Relaxed structures from a DFT study of these cases:
- Mg on Zn's site near the interface of amorphous HfO2 on amorphous InGaZn4O7
- Mg on Zn's site with added H near the interface of amorphous HfO2 on amorphous InGaZn4O7

They can include metastable forms and reference structures, such as a clean host or a free molecule. Learned potentials proposed many of the starting structures, and made any amorphous part.

A periodic cell (Ga11HHf40In11MgO157Zn43, charge +1), relaxed in r2SCAN:
264
Lattice="11 0 0 0 11 0 0 0 26.5684" pbc="T T T"
O 4.42 8.609 0.108
O 2.971 6.471 0.642
O 10.965 7.116 0.56
In 1.487 2.528 0.848
O 6.793 8.977 0.906
O 9.731 9.495 0.895
Zn 0.161 10.796 1.042
Zn 7.333 7.108 1.098
O 6.173 5.548 1.309
Zn 2.872 8.375 1.394
O 1.881 9.976 1.436
Zn 5.882 1.805 1.46
O 1.31 4.49 1.486
O 5.173 10.983 1.514
In 8 10.526 1.575
O 10.855 1.585 2.013
Zn 4.414 5.986 1.957
Zn 3.33 0.065 2.156
Zn 10.168 7.919 2.187
O 7.788 1.457 2.287
O 2.617 1.859 2.492
Zn 5.548 9.168 2.474
O 5.361 3.267 2.592
Ga 9.29 2.374 2.745
O 8.882 4.136 2.657
Zn 6.907 4.366 2.695
O 8.414 7.247 2.775
O 4.262 7.814 2.826
Zn 1.458 5.183 3.243
O 3.437 5.449 3.632
O 7.04 9.966 3.585
Zn 0.965 1.845 3.716
O 0.086 6.499 3.672
In 3.713 3.218 3.767
O 10.23 9.159 3.941
O 3.969 10.565 4.022
In 9.029 5.694 4.117
Zn 8.162 8.631 4.386
Zn 5.769 0.182 4.45
O 9.926 1.885 4.492
O 1.7 3.528 4.464
Ga 3.668 7.117 4.521
O 2.172 8.328 4.545
O 7.073 4.871 4.625
Zn 10.073 10.947 4.669
Ga 0.387 7.938 4.796
O 5.018 2.04 5.04
O 1.224 0.284 5.074
Ga 2.69 10.018 5.153
Zn 6.33 3.364 5.476
O 8.245 7.19 5.658
O 5.017 7.412 5.724
O 10.009 4.933 5.869
Zn 1.007 4.657 5.958
Zn 9.509 3.041 6.093
Zn 6.485 6.149 6.075
O 8.854 10.5 6.114
O 2.274 6.054 6.398
O 5.968 10.836 6.474
Ga 1.136 1.308 6.636
O 0.053 7.945 6.602
Zn 4.628 1.312 6.776
O 7.724 2.431 6.781
O 0.382 2.933 6.938
O 5.316 4.522 6.862
Zn 5.242 8.969 6.88
O 3.195 9.462 6.874
Ga 7.64 0.527 7.01
In 9.426 6.531 7.308
Zn 10.086 9.557 7.263
O 2.81 1.13 7.387
Zn 3.684 5.3 7.498
Zn 1.989 7.62 7.622
O 0.172 0.171 7.751
O 7.589 5.539 7.968
In 6.559 3.677 8.41
Ga 2.623 10.442 8.448
O 5.202 2.064 8.504
O 6.199 8.332 8.472
O 9.235 8.397 8.647
Zn 0.605 3.853 8.71
O 10.673 5.563 8.735
O 7.74 0.272 8.85
O 2.564 4.093 8.902
O 3.517 6.87 8.946
O 1.547 8.996 8.995
Zn 3.291 2.317 9.206
Ga 0.253 0.89 9.45
O 4.241 10.351 9.427
Zn 5.749 0.566 9.547
In 6.664 6.457 9.599
O 10.651 2.545 9.812
Zn 4.496 8.406 9.772
O 2.065 0.76 9.852
In 7.541 9.318 9.864
O 5.337 4.838 10.003
In 10.742 8.749 10.081
O 7.34 3.134 10.436
In 3.274 5.405 10.457
Ga 10.292 5.853 10.486
Zn 8.115 1.364 10.553
O 10.44 10.751 10.586
O 8.435 6.107 10.844
O 6.184 7.92 11.009
O 4.029 2.11 11.103
O 0.535 7.111 11.066
O 6.72 10.971 11.17
Zn 5.563 3.362 11.379
O 8.899 8.857 11.439
H 0.874 10.459 11.54
In 3.455 10.982 11.483
Zn 8.392 4.288 11.647
O 10.401 4.518 11.744
O 3.889 8.962 11.702
Zn 10.747 2.601 11.768
Mg 2.16 8.001 12.002
O 2.164 4.525 12.085
O 1.543 10.034 12.116
O 3.789 6.501 12.216
Zn 9.37 10.57 12.245
O 9.073 1.55 12.296
Zn 2.616 2.658 12.299
Zn 8.233 7.363 12.496
Ga 5.069 7.791 12.61
O 0.982 1.807 13.006
Zn 0.594 5.495 13.058
Zn 6.316 10.915 13.078
O 5.201 3.942 13.201
O 4.385 0.441 13.365
O 6.539 6.982 13.483
O 8.247 4.129 13.576
Zn 3.527 5.052 13.56
O 1.45 7.256 13.655
O 9.556 6.678 13.831
O 6.698 1.688 13.937
Ga 8.406 2.311 13.924
O 10.177 9.962 13.883
Zn 0.949 10.924 13.886
Zn 6.511 5.048 14.028
O 3.043 2.886 14.274
Zn 10.762 8.121 14.277
O 7.16 9.612 14.255
O 4.514 8.301 14.526
O 0.01 4.317 14.639
Hf 4.935 2.265 14.726
Zn 4.094 10.255 14.917
Hf 1.189 2.716 15.007
O 2.174 9.775 14.962
O 9.434 1.527 15.218
Hf 9.32 5.277 15.314
O 3.09 5.715 15.37
Hf 2.547 7.688 15.358
Hf 8.757 10.289 15.404
Hf 6.537 7.84 15.506
O 7.308 5.893 15.65
O 1.002 0.918 15.701
O 5.172 3.796 16.016
O 4.765 0.76 16.109
O 0.658 7.787 16.103
O 8.46 8.342 16.119
O 8.264 3.746 16.211
O 7.587 0.467 16.557
O 10.329 9.924 16.59
O 1.948 3.345 16.776
O 5.338 6.593 16.939
O 5.83 9.142 16.929
Hf 1.366 10.292 16.94
Hf 3.446 4.707 17.137
O 9.809 6.002 17.119
O 2.934 8.776 17.139
Hf 8.81 2.069 17.232
Hf 6.676 4.706 17.386
Hf 10.17 7.986 17.484
Hf 5.892 0.097 17.701
O 2.036 0.709 18.129
O 10.306 3.497 18.07
Hf 4.488 7.944 18.168
O 10.229 0.985 18.281
O 7.302 2.874 18.325
O 2.997 6.272 18.324
Hf 0.97 2.314 18.516
O 4.941 4.29 18.489
O 0.439 9.323 18.641
O 7.707 5.83 18.743
O 8.802 8.665 18.908
O 7.528 0.3 19.023
O 4.77 9.893 18.969
O 5.137 1.509 19.213
O 2.35 3.83 19.2
Hf 9.609 5.122 19.183
O 0.249 6.765 19.246
Hf 9.376 10.609 19.588
O 5.649 7.425 19.811
Hf 4.221 3.249 20.085
Hf 1.837 5.674 20.101
Hf 7.242 2.01 20.337
Hf 7.687 7.685 20.281
O 8.683 3.65 20.383
Hf 1.122 8.817 20.425
O 0.667 2.011 20.504
O 2.75 7.567 20.642
O 2.431 10.337 20.6
Hf 4.393 10.989 20.567
O 10.975 4.668 20.744
O 9.021 1.142 20.842
O 9.001 6.402 20.937
O 5.923 3.439 21.105
O 10.902 10.364 21.052
O 3.372 1.694 21.182
O 3.58 4.992 21.197
O 8.377 9.52 21.279
O 6.194 0.529 21.436
Hf 10.051 2.76 21.569
Hf 4.716 7.373 21.664
Hf 1.614 0.759 21.863
O 4.743 9.444 21.877
O 6.738 7.979 22.145
O 10.982 7.976 22.052
O 1.418 5.923 22.32
Hf 10.22 5.906 22.491
O 5.764 5.886 22.635
O 7.863 2.539 22.656
Hf 6.63 10.03 22.704
O 10.859 1.159 22.948
O 1.731 3.205 22.923
Hf 9.928 9.869 22.863
Hf 6.555 4.072 22.983
O 1.611 9.719 23.014
Hf 2.945 4.641 23.139
O 10.317 3.95 23.213
O 8.291 5.485 23.447
O 3.598 7.308 23.361
Hf 1.565 7.696 23.466
O 8.314 10.887 23.547
O 4.633 3.478 23.628
O 2.398 0.977 23.794
O 8.871 8.258 23.772
Hf 7.131 7.081 24.092
O 5.744 0.6 24.23
Hf 0.543 2.467 24.502
O 10.975 6.723 24.482
O 6.092 8.898 24.49
Hf 7.773 1.5 24.647
O 2.465 5.68 24.838
O 10.781 9.696 24.77
Hf 4.085 1.881 24.862
Zn 9.15 4.14 24.911
O 7.196 3.57 24.974
Hf 1.856 10.426 25.023
O 9.558 2.096 25.111
O 5.623 6.106 25.243
O 2.155 8.403 25.289
Hf 3.935 7.148 25.458
O 2.41 2.927 25.573
Hf 9.866 8.102 25.653
O 3.683 0.026 25.772
O 10.997 4.108 25.751
O 8.199 7.012 25.91
Hf 5.582 10.186 26.049
O 0.836 0.896 26.053
O 7.314 0.373 26.297
Zn 5.925 4.395 26.267
O 5.122 2.602 26.392
Hf 1.108 5.648 26.406

A periodic cell (Ga11HHf40In11MgO157Zn43, net moment 1 μB), relaxed in r2SCAN:
264
Lattice="11 0 0 0 11 0 0 0 26.5684" pbc="T T T"
O 4.391 8.582 0.124
O 10.947 7.09 0.549
O 2.946 6.442 0.653
In 1.478 2.494 0.842
O 6.764 8.943 0.914
O 9.711 9.468 0.875
Zn 0.137 10.771 1.041
Zn 7.327 7.082 1.098
O 6.162 5.527 1.3
Zn 5.883 1.764 1.444
Zn 2.855 8.339 1.441
O 1.868 9.948 1.394
O 1.279 4.454 1.472
O 5.159 10.948 1.515
In 7.981 10.485 1.584
O 10.85 1.552 2.004
Zn 4.416 5.982 1.97
Zn 3.314 0.028 2.148
Zn 10.165 7.9 2.174
O 7.789 1.424 2.284
O 2.613 1.825 2.474
Zn 5.517 9.115 2.499
O 5.375 3.228 2.564
O 8.884 4.115 2.626
Ga 9.287 2.353 2.732
Zn 6.907 4.341 2.678
O 8.412 7.231 2.76
O 4.215 7.776 2.861
Zn 1.457 5.151 3.221
O 3.438 5.387 3.593
O 0.096 6.49 3.642
O 7.019 9.935 3.574
Zn 0.967 1.818 3.713
In 3.721 3.185 3.74
O 10.233 9.145 3.906
O 3.963 10.561 4.016
In 9.039 5.675 4.09
Zn 5.769 0.185 4.42
O 1.7 3.496 4.434
Zn 8.169 8.628 4.383
O 9.934 1.877 4.475
O 2.165 8.34 4.54
O 7.085 4.862 4.599
Ga 3.585 7.013 4.594
Zn 10.095 10.938 4.631
Ga 0.388 7.931 4.769
O 5.03 2.028 5.015
O 1.221 0.262 5.086
Ga 2.702 10.009 5.165
Zn 6.356 3.346 5.452
O 8.27 7.174 5.632
O 5.025 7.375 5.686
O 10.043 4.925 5.843
Zn 1.038 4.639 5.91
O 8.852 10.465 6.045
Zn 9.536 3.034 6.078
Zn 6.501 6.137 6.052
O 2.353 6.075 6.194
O 5.974 10.828 6.45
O 0.091 7.939 6.591
Ga 1.145 1.278 6.656
Zn 4.635 1.313 6.75
O 7.741 2.429 6.737
O 5.328 4.486 6.838
Zn 5.277 8.943 6.799
Ga 7.659 0.526 6.944
O 0.412 2.924 6.928
O 3.222 9.446 6.892
Zn 10.089 9.558 7.212
In 9.447 6.514 7.276
O 2.831 1.083 7.382
Zn 3.694 5.301 7.415
Zn 2.024 7.668 7.526
O 0.145 0.17 7.777
O 7.609 5.536 7.942
In 6.572 3.678 8.389
O 6.213 8.323 8.399
O 5.209 2.042 8.49
Ga 2.676 10.427 8.5
O 9.217 8.403 8.591
Zn 0.587 3.828 8.704
O 10.675 5.552 8.726
O 3.488 6.842 8.726
O 7.805 0.294 8.776
O 2.542 4.138 8.889
O 1.574 8.99 9.007
Zn 3.308 2.382 9.188
Zn 5.76 0.538 9.507
Ga 0.309 0.883 9.475
In 6.732 6.483 9.583
O 4.239 10.235 9.609
Zn 4.51 8.27 9.656
O 2.132 0.802 9.839
O 10.611 2.512 9.818
In 7.542 9.363 9.794
O 5.334 4.939 10.027
In 10.716 8.767 9.997
O 7.35 3.207 10.423
In 3.285 5.527 10.392
Zn 8.164 1.449 10.459
Ga 10.288 5.854 10.469
O 10.679 10.723 10.708
O 8.452 6.124 10.866
O 6.197 8.028 10.924
O 6.829 0.072 11.082
O 4.043 2.241 11.066
O 0.447 7.155 11.067
Zn 5.569 3.445 11.37
O 8.901 8.914 11.392
In 3.568 0.139 11.528
O 3.708 7.352 11.547
H 1.091 10.377 11.502
Zn 8.428 4.306 11.658
O 10.479 4.534 11.743
Zn 10.748 2.594 11.777
Mg 1.956 8.021 11.976
O 1.795 10.01 12.099
O 2.403 4.764 12.178
Zn 9.43 10.597 12.22
O 9.068 1.562 12.271
Zn 2.712 2.753 12.428
Zn 8.268 7.427 12.487
Ga 5.155 7.999 12.569
O 4.791 9.818 12.651
O 1.01 1.907 13.029
Zn 6.471 10.811 12.971
Zn 0.618 5.51 13.075
O 5.17 4.029 13.213
O 6.525 7.022 13.406
O 3.752 1.014 13.482
O 8.226 4.11 13.571
O 1.478 7.242 13.667
O 6.582 1.629 13.83
Zn 3.523 5.025 13.801
O 9.542 6.704 13.84
Ga 8.31 2.279 13.873
O 10.259 9.993 13.862
Zn 1.052 10.989 13.855
Zn 6.526 5.102 13.976
Zn 10.77 8.13 14.298
O 7.242 9.569 14.261
O 2.952 3.207 14.448
O 4.514 8.174 14.641
Zn 4.098 10.299 14.599
Hf 4.843 2.252 14.712
O 10.98 4.371 14.651
Hf 1.125 2.762 15.047
O 2.215 9.798 14.958
O 9.375 1.549 15.179
Hf 9.295 5.305 15.337
Hf 2.57 7.744 15.388
Hf 8.799 10.312 15.383
O 3.073 5.786 15.507
Hf 6.534 7.853 15.508
O 7.281 5.91 15.611
O 0.996 0.928 15.693
O 4.796 0.699 16.031
O 5.097 3.8 16.061
O 0.643 7.843 16.104
O 8.491 8.347 16.129
O 8.232 3.776 16.224
O 7.588 0.451 16.542
O 10.33 9.965 16.595
O 1.841 3.362 16.853
Hf 1.369 10.306 16.932
O 5.389 6.567 17.007
O 5.867 9.113 16.963
O 9.812 6.017 17.141
Hf 8.77 2.081 17.221
Hf 3.399 4.667 17.201
O 2.905 8.757 17.191
Hf 6.619 4.712 17.378
Hf 10.149 8.015 17.474
Hf 5.878 0.071 17.671
O 2.008 0.721 18.136
O 10.258 3.501 18.071
Hf 4.49 7.921 18.181
O 10.183 1.003 18.286
O 7.258 2.842 18.312
O 3.012 6.251 18.398
Hf 0.92 2.308 18.54
O 4.918 4.268 18.533
O 0.392 9.363 18.639
O 7.684 5.803 18.747
O 8.784 8.648 18.919
O 7.5 0.264 19.014
O 4.75 9.877 18.956
O 5.107 1.485 19.212
O 2.333 3.807 19.24
Hf 9.571 5.108 19.196
O 0.282 6.815 19.31
Hf 9.362 10.593 19.579
O 5.633 7.418 19.833
Hf 4.199 3.217 20.112
Hf 1.829 5.657 20.14
Hf 7.21 1.974 20.316
Hf 7.668 7.68 20.298
O 8.652 3.622 20.373
Hf 1.076 8.763 20.402
O 0.631 1.985 20.525
O 2.401 10.299 20.586
Hf 4.362 10.954 20.558
O 10.944 4.654 20.744
O 2.72 7.549 20.71
O 8.986 1.111 20.842
O 8.976 6.385 20.946
O 5.909 3.398 21.119
O 10.877 10.328 21.055
O 3.345 1.653 21.194
O 3.578 4.976 21.226
O 8.353 9.5 21.281
O 6.167 0.504 21.429
Hf 10.008 2.731 21.581
Hf 4.696 7.344 21.68
Hf 1.587 0.711 21.861
O 4.715 9.421 21.884
O 10.961 7.95 22.059
O 6.714 7.966 22.161
O 1.398 5.884 22.336
Hf 10.201 5.885 22.502
O 5.769 5.859 22.637
O 7.869 2.518 22.668
Hf 6.596 10.019 22.715
O 1.72 3.181 22.93
Hf 9.902 9.842 22.863
O 10.831 1.126 22.95
Hf 6.548 4.042 22.988
O 1.601 9.696 23.019
O 10.301 3.923 23.213
Hf 2.933 4.612 23.16
O 3.591 7.268 23.38
O 8.281 5.458 23.457
Hf 1.56 7.675 23.451
O 4.625 3.448 23.629
O 8.29 10.861 23.554
O 2.367 0.947 23.798
O 8.855 8.228 23.769
Hf 7.108 7.056 24.096
O 5.73 0.568 24.221
Hf 0.53 2.434 24.497
O 10.965 6.701 24.475
O 6.073 8.87 24.502
Hf 7.757 1.472 24.659
O 10.761 9.673 24.766
Hf 4.068 1.845 24.853
Zn 9.137 4.111 24.915
O 2.454 5.643 24.854
O 7.182 3.543 24.98
Hf 1.838 10.393 25.033
O 9.542 2.066 25.117
O 5.602 6.078 25.245
O 2.136 8.369 25.282
Hf 3.911 7.118 25.479
O 2.4 2.896 25.567
Hf 9.851 8.076 25.647
O 10.984 4.079 25.739
O 3.67 10.995 25.764
O 8.184 6.988 25.908
O 0.817 0.87 26.048
Hf 5.561 10.15 26.065
O 7.292 0.344 26.304
Zn 5.903 4.364 26.272
O 5.109 2.564 26.377
Hf 1.089 5.62 26.405

A periodic cell (Ga11HHf40In11MgO157Zn43, net moment 1 μB), relaxed in r2SCAN:
264
Lattice="11 0 0 0 11 0 0 0 26.5684" pbc="T T T"
O 4.388 8.612 0.141
O 10.948 7.104 0.541
O 2.95 6.473 0.657
In 1.475 2.501 0.853
O 6.779 8.97 0.91
O 9.726 9.484 0.861
Zn 7.334 7.107 1.098
Zn 0.17 10.771 1.058
O 6.182 5.546 1.304
Zn 5.906 1.791 1.423
Zn 2.86 8.359 1.446
O 1.288 4.468 1.48
O 5.166 10.977 1.524
O 1.856 9.947 1.551
In 8.004 10.514 1.567
Zn 4.429 6.001 1.943
O 10.859 1.566 2.013
Zn 3.33 0.052 2.172
Zn 10.178 7.913 2.161
O 7.799 1.441 2.297
O 2.629 1.849 2.484
Zn 5.542 9.154 2.497
O 5.403 3.245 2.565
O 8.9 4.131 2.66
Zn 6.925 4.372 2.694
Ga 9.299 2.366 2.751
O 8.431 7.239 2.769
O 4.26 7.795 2.862
Zn 1.479 5.175 3.223
O 3.466 5.409 3.584
O 0.117 6.519 3.643
O 7.066 9.959 3.575
Zn 0.979 1.84 3.716
In 3.747 3.207 3.737
O 10.241 9.182 3.909
O 4.019 10.568 4.03
In 9.068 5.692 4.12
Zn 8.191 8.613 4.349
Zn 5.821 0.258 4.374
O 1.723 3.518 4.441
O 9.954 1.894 4.489
O 7.098 4.916 4.616
Ga 3.665 7.034 4.561
O 2.205 8.33 4.595
Zn 10.116 10.955 4.686
Ga 0.396 7.974 4.751
O 5.067 2.07 5.021
O 1.271 0.296 5.086
Ga 2.733 10.031 5.151
Zn 6.381 3.397 5.474
O 8.324 7.217 5.668
O 5.059 7.404 5.715
Zn 1.055 4.647 5.913
O 10.079 4.955 5.872
Zn 9.563 3.059 6.09
Zn 6.557 6.165 6.115
O 2.43 6.028 6.213
O 9.007 10.544 6.206
O 6.038 10.855 6.384
Ga 1.23 1.318 6.649
O 0.157 7.967 6.587
O 7.77 2.461 6.746
Zn 5.449 8.999 6.707
Zn 4.731 1.348 6.771
O 0.43 2.918 6.946
O 5.379 4.535 6.887
O 3.179 9.475 6.91
Ga 7.693 0.555 6.974
In 9.511 6.577 7.331
Zn 2.103 7.686 7.27
O 2.917 1.185 7.397
Zn 10.191 9.57 7.381
Zn 3.709 5.261 7.482
O 0.469 0.071 7.833
O 7.671 5.557 7.961
O 6.391 8.358 8.324
In 6.631 3.675 8.416
O 5.27 2.046 8.516
Ga 2.657 10.532 8.454
Zn 0.664 3.884 8.704
O 10.72 5.572 8.743
O 7.707 0.309 8.784
O 9.446 8.425 8.794
O 2.628 4.169 8.88
O 3.416 6.997 8.869
O 1.589 8.971 9.061
Zn 3.37 2.394 9.219
H 2.167 8.261 9.414
Zn 4.699 8.383 9.412
Ga 0.291 0.931 9.498
In 6.79 6.472 9.611
O 4.197 10.264 9.578
Zn 5.728 0.582 9.675
O 10.7 2.6 9.807
In 7.698 9.383 9.811
O 2.095 0.795 9.872
O 5.362 4.936 10.022
Zn 8.257 1.4 10.447
O 7.389 3.173 10.428
In 10.85 8.963 10.445
O 10.108 10.92 10.416
In 3.32 5.529 10.453
Ga 10.326 5.917 10.478
O 6.088 8.026 10.841
O 8.477 6.159 10.897
O 6.905 0.018 11.131
O 4.107 2.123 11.054
O 0.571 7.129 11.091
Zn 5.592 3.397 11.371
O 8.913 8.911 11.544
In 3.323 10.987 11.55
Zn 8.433 4.306 11.666
O 10.438 4.565 11.745
Zn 10.769 2.644 11.778
O 1.57 9.798 11.952
O 2.296 4.62 12.087
O 3.708 6.941 12.057
Mg 2.018 7.918 12.214
O 9.075 1.645 12.316
Zn 9.361 10.687 12.292
Zn 2.75 2.685 12.39
Ga 5.181 7.95 12.539
Zn 8.304 7.398 12.577
O 4.705 9.732 12.591
O 1.024 1.833 12.962
Zn 6.352 10.802 12.974
Zn 0.565 5.449 13.121
O 5.14 4.03 13.178
O 6.54 7.041 13.42
O 3.722 0.932 13.469
O 8.178 4.134 13.583
Zn 3.48 5.116 13.63
Zn 1.042 10.856 13.685
O 6.54 1.636 13.812
O 1.387 7.126 13.822
Ga 8.266 2.304 13.9
O 9.556 6.674 13.898
O 10.19 9.981 13.89
Zn 6.47 5.102 13.994
O 7.144 9.601 14.3
O 2.941 3.201 14.392
Zn 10.743 8.136 14.375
Zn 4.064 10.257 14.622
Hf 4.795 2.241 14.693
O 10.919 4.268 14.654
O 4.498 8.213 14.759
O 2.173 9.705 14.892
Hf 1.123 2.683 14.981
O 9.322 1.544 15.202
Hf 9.268 5.265 15.357
O 3.101 5.746 15.444
Hf 8.729 10.335 15.386
Hf 2.575 7.704 15.471
Hf 6.487 7.858 15.54
O 0.983 0.843 15.585
O 7.252 5.908 15.621
O 4.746 0.696 16.035
O 5.089 3.771 16.051
O 8.459 8.354 16.119
O 8.18 3.764 16.239
O 0.638 7.958 16.196
O 7.515 0.484 16.538
O 10.232 10.009 16.638
O 1.821 3.303 16.805
Hf 1.297 10.277 16.872
O 5.368 6.582 17.028
O 5.869 9.114 17.026
Hf 3.372 4.626 17.131
O 9.803 6.033 17.136
Hf 8.714 2.074 17.245
O 2.891 8.795 17.223
Hf 6.588 4.727 17.388
Hf 10.077 8.04 17.484
Hf 5.835 0.083 17.675
O 1.931 0.701 18.083
O 10.238 3.523 18.072
Hf 4.463 7.934 18.209
O 10.15 1.041 18.301
O 7.233 2.884 18.35
O 2.952 6.234 18.302
Hf 0.897 2.309 18.516
O 4.875 4.28 18.511
O 0.303 9.403 18.666
O 7.673 5.822 18.751
O 8.722 8.675 18.922
O 7.5 0.314 19
O 4.736 9.884 18.988
O 5.078 1.495 19.213
O 2.308 3.805 19.212
Hf 9.554 5.112 19.193
O 0.27 6.847 19.324
Hf 9.357 10.608 19.572
O 5.622 7.414 19.842
Hf 4.177 3.233 20.095
Hf 1.832 5.677 20.082
Hf 7.202 1.993 20.332
Hf 7.646 7.687 20.303
O 8.641 3.641 20.395
Hf 1.061 8.774 20.383
O 0.626 1.999 20.521
O 2.751 7.571 20.605
O 2.384 10.316 20.56
Hf 4.344 10.975 20.568
O 10.94 4.671 20.738
O 8.98 1.123 20.855
O 8.972 6.405 20.942
O 5.885 3.419 21.114
O 10.87 10.348 21.062
O 3.321 1.674 21.193
O 3.559 5.001 21.192
O 8.339 9.517 21.29
O 6.155 0.516 21.433
Hf 10.011 2.741 21.573
Hf 4.674 7.378 21.676
Hf 1.572 0.716 21.843
O 4.692 9.444 21.902
O 10.943 7.989 22.065
O 6.694 7.985 22.166
O 1.395 5.945 22.312
Hf 10.209 5.893 22.472
O 5.729 5.881 22.645
O 7.835 2.527 22.671
Hf 6.576 10.038 22.725
Hf 9.866 9.868 22.845
O 10.831 1.15 22.953
O 1.719 3.257 22.963
Hf 6.531 4.068 22.977
O 1.648 9.717 23
Hf 2.944 4.68 23.143
O 10.287 3.94 23.207
O 8.262 5.484 23.439
O 3.551 7.28 23.366
Hf 1.522 7.711 23.468
O 4.612 3.48 23.633
O 8.268 10.885 23.565
O 2.357 0.996 23.783
O 8.819 8.266 23.783
Hf 7.095 7.072 24.097
O 5.711 0.586 24.232
Hf 0.53 2.465 24.494
O 10.944 6.712 24.471
O 6.036 8.883 24.511
Hf 7.747 1.509 24.655
O 10.779 9.66 24.723
Hf 4.054 1.881 24.853
Zn 9.129 4.144 24.904
O 2.449 5.673 24.863
O 7.175 3.578 24.975
Hf 1.835 10.428 24.992
O 9.534 2.09 25.111
O 5.585 6.108 25.255
O 2.137 8.411 25.291
Hf 3.902 7.162 25.473
O 2.387 2.909 25.592
Hf 9.842 8.09 25.636
O 10.972 4.102 25.742
O 3.651 0.021 25.771
O 8.182 6.991 25.907
O 0.812 0.866 26.051
Hf 5.549 10.182 26.065
O 7.275 0.387 26.313
Zn 5.902 4.394 26.269
O 5.105 2.595 26.375
Hf 1.088 5.628 26.41
